Relaxed point defects in MgLiAs (F-43m)

Each is one defect in a periodic cell, named by the atoms that it adds and removes. Nearby atoms may have rearranged, and its site needn't be the most stable one. Unless it was free, the lattice is the bulk crystal's, which may come from another functional.

One interstitial H atom (As16HLi16Mg16, charge +1), loosely relaxed in r2SCAN:
49
Lattice="-6.164 6.164 -6.164 6.164 6.164 -6.164 -6.164 -6.164 -6.164" pbc="T T T"
H -4.586 7.707 -15.491
As -4.621 4.627 -13.889
As -7.71 1.54 -13.85
As -1.531 1.54 -13.848
Mg -9.142 3.182 -12.36
Mg -0.103 12.221 -12.36
Li -3.108 -0.001 -12.32
Li -6.136 3.08 -12.321
Mg -3.094 3.081 -12.329
Li -0.074 3.157 -12.337
Mg -6.149 6.175 -12.331
Li -3.093 6.176 -12.32
Mg -3.094 9.232 -12.33
Li 0.003 9.218 -12.32
As -4.621 1.539 -10.787
As -7.675 4.649 -10.777
As -1.568 4.65 -10.796
As -4.622 7.703 -10.788
As -1.567 10.757 -10.776
Li -6.13 -0.002 -9.255
Li -3.11 3.082 -9.254
Li 0.002 6.193 -9.253
Mg -9.128 -0.118 -9.201
Li -0.074 -0.074 -9.227
Mg -3.096 -0.004 -9.246
Mg -6.145 3.083 -9.247
Li -9.162 3.16 -9.222
Mg -0.109 3.191 -9.207
Li -6.149 6.175 -9.249
Mg -3.095 6.177 -9.238
Li -3.093 9.232 -9.248
Mg 0 9.229 -9.246
As -4.621 -1.55 -7.686
As -7.708 1.54 -7.725
As -1.533 1.539 -7.727
As -4.621 4.629 -7.686
As 1.543 4.616 -7.726
Mg -6.161 0.012 -6.165
Li -3.08 0.024 -6.158
Mg -3.08 3.067 -6.166
Li 0.014 3.068 -6.159
Li -3.006 6.094 -6.172
Mg 0.016 6.162 -6.166
As -4.622 -4.621 -4.725
As -4.62 1.539 -4.623
As -1.511 4.593 -4.632
Mg -3.078 0.014 -3.082
Li -3.081 3.049 -3.09
Mg 0.017 3.066 -3.074

One interstitial H atom (As36HLi36Mg36, charge -1), relaxed in r2SCAN:
109
Lattice="0 -6.164 12.328 12.328 0 6.164 -6.164 12.328 0" pbc="T T T"
As 1.499 1.498 1.495
As -1.546 4.621 1.537
Li -0.013 -0.012 3.041
Mg 3.063 0.005 3.055
Mg 0.002 3.059 3.054
Li 3.059 3.057 3.056
Mg 3.073 6.138 3.071
Mg -3.09 6.161 3.073
Li -0.011 6.152 3.075
Li -3.088 9.243 3.074
Mg -0.014 9.241 3.074
As 1.545 -1.544 4.619
As -1.55 1.545 4.618
As 4.611 1.54 4.611
As 1.525 4.61 4.608
As 4.606 7.634 4.614
As -1.549 7.697 4.616
As 1.48 10.782 4.614
Mg -0.011 -0.002 6.143
Li 9.273 -0.039 6.126
Li -0.013 3.082 6.145
Mg 3.074 3.083 6.149
Mg 3.181 9.343 6.071
Li 6.112 9.286 6.111
Li 3.077 -0.008 6.151
Mg 6.15 -0.003 6.155
Li 6.154 3.076 6.154
Mg 9.234 3.096 6.156
Li -3.086 6.155 6.153
Mg 0.008 6.169 6.159
Li 3.074 6.174 6.153
Mg 6.154 6.155 6.156
Mg -3.085 9.24 6.161
Li 0.016 9.242 6.155
As 4.617 -1.548 7.701
As 1.534 1.536 7.692
As 7.701 1.534 7.696
As -1.537 4.62 7.685
As 4.613 4.615 7.704
As -4.629 7.697 7.701
As 1.559 7.723 7.676
As 7.695 7.703 7.695
As 4.606 10.772 7.797
Mg -0.005 -3.069 9.233
Li 3.082 -3.089 9.244
Li -0.007 -0.008 9.235
Mg 3.077 -0.006 9.238
Li 6.156 -0.01 9.243
Li -3.097 3.075 9.236
Mg -0.011 3.08 9.235
Li 3.074 3.077 9.236
Mg 6.16 3.074 9.242
Li 9.243 3.078 9.241
Mg -3.061 6.162 9.234
Li 0.006 6.169 9.227
Mg 3.069 6.17 9.234
Li 6.155 6.157 9.24
Mg 0.008 9.238 9.235
Li 3.076 9.241 9.236
Mg 9.234 -0.004 9.263
Mg 6.158 9.238 9.257
As 1.544 -1.547 10.779
As 7.69 -1.544 10.793
As -1.538 1.521 10.775
As 4.616 1.531 10.778
As -4.518 4.609 10.77
As 1.526 4.619 10.774
As 7.701 4.616 10.778
As -1.537 7.706 10.779
As 4.614 7.695 10.786
Li -0.012 -3.124 12.313
Mg 3.063 -3.108 12.328
Li 6.16 -3.093 12.326
Mg 9.231 -3.093 12.328
Mg -0.001 -0.015 12.32
Li 3.079 -0.015 12.318
Mg 6.161 0.002 12.337
Li 9.225 0.007 12.332
Mg -3.067 3.072 12.322
Li -0.005 3.074 12.319
Mg 3.073 3.076 12.308
Li 6.153 3.078 12.345
Mg 9.229 3.072 12.333
Li -3.113 6.15 12.312
Mg -0.002 6.168 12.329
Li 3.074 6.155 12.338
Mg 6.157 6.158 12.317
Li 6.157 9.24 12.321
As 10.777 -1.536 13.849
As 4.609 4.618 13.802
As 7.717 -4.647 13.882
As 4.611 -1.557 13.855
As 1.536 1.533 13.861
As 7.67 1.562 13.888
As -1.543 4.619 13.864
Mg 6.162 -3.092 15.394
Li 9.236 -3.092 15.401
Li 6.148 0.013 15.406
Mg 9.226 0.004 15.394
Li 3.091 3.09 15.42
Li 6.123 6.12 15.442
Li 0.009 6.155 15.404
Mg 6.057 3.196 15.525
Mg 3.172 6.079 15.497
As 10.77 -4.535 16.932
As 7.691 -1.541 16.94
H 4.749 4.678 17.034
Mg 5.989 5.981 18.309
Li 9.238 -0.006 18.481
